Relaxed surfaces of CaPt3O6 (Cmmm)

Miller indices refer to the conventional cell with roughly a = 7.3 Å, b = 10.2 Å, c = 3.2 Å. A slab's termination, or an adsorbate's site, needn't be the most stable one. Unless it was free, the lattice is the bulk crystal's, which may come from another functional.

A (021) slab (4 Ca, 24 O and 12 Pt atoms), relaxed in r2SCAN:
40
Lattice="7.0282 0 0 -3.3118 6.1989 0 0 0 24.6171" pbc="T T F"
O -0.149 1.823 7.598
O 2.038 5.472 7.598
O 3.989 1.822 7.758
Ca 2.021 3.002 8.062
Pt -1.52 2.959 8.307
Pt 0.39 6.145 8.307
Pt -3.288 6.185 8.257
O 0.091 4.159 8.685
O 1.799 0.665 8.935
O 3.977 4.299 8.935
O 3.813 0.166 10.348
O 5.366 2.758 10.348
O 2.352 2.803 10.395
Pt 2.034 0.887 10.94
Ca 0.421 3.961 10.923
Pt 3.893 3.987 10.94
Pt 5.56 0.88 10.952
O -1.566 5.152 11.431
O 0.259 1.58 11.639
O 2.445 5.226 11.639
O 2.322 1.086 12.978
O 3.853 3.639 12.978
O 0.835 3.713 13.186
Pt 0.547 1.779 13.677
Pt 4.049 1.786 13.665
Ca -1.152 4.904 13.694
Pt 2.405 4.878 13.677
O -3.083 6.062 14.222
O -1.232 2.5 14.269
O 0.931 6.107 14.269
O 0.782 2.001 15.682
O 2.32 4.566 15.682
O -0.821 4.706 15.933
Pt -1.12 2.72 16.31
Pt 0.79 5.906 16.31
Pt 2.558 2.68 16.361
Ca -2.752 5.863 16.556
O 5.621 0.844 16.859
O 2.73 0.843 17.019
O 4.259 3.393 17.019

A (001) slab (4 Ca, 24 O and 12 Pt atoms), relaxed in r2SCAN with the first 20 atoms held:
40
Lattice="6.2431 0 0 -2.0595 5.8937 0 0 0 26.3171" pbc="T T F"
Pt 3.122 0 10.738
O 3.441 1.989 10.738
Pt -1.03 2.947 10.738
O 0.743 3.904 10.738
Pt 0 0 12.352
O 1.942 0.447 12.352
O -0.219 1.981 12.352
Ca 2.092 2.947 12.352
O 4.403 3.913 12.352
O 2.241 5.447 12.352
Pt 3.122 0 13.965
O 3.441 1.989 13.965
Pt -1.03 2.947 13.965
O 0.743 3.904 13.965
Pt 0 0 15.579
O 1.942 0.447 15.579
O -0.219 1.981 15.579
Ca 2.092 2.947 15.579
O 4.403 3.913 15.579
O 2.241 5.447 15.579
O 3.598 1.877 7.316
O 0.585 4.016 7.316
Pt 3.122 0 7.386
Pt -1.03 2.947 7.386
Ca 2.092 2.947 8.899
Pt 0 0 9.344
O 1.911 0.479 9.253
O -0.179 1.962 9.253
O 4.362 3.932 9.253
O 2.273 5.415 9.253
Pt 3.122 0 17.217
O 3.428 1.998 17.249
Pt -1.03 2.947 17.217
O 0.756 3.895 17.249
Pt 0 0 18.492
O 1.888 0.411 18.694
O -0.235 1.918 18.694
O 4.418 3.976 18.694
O 2.296 5.483 18.694
Ca 2.092 2.947 18.876
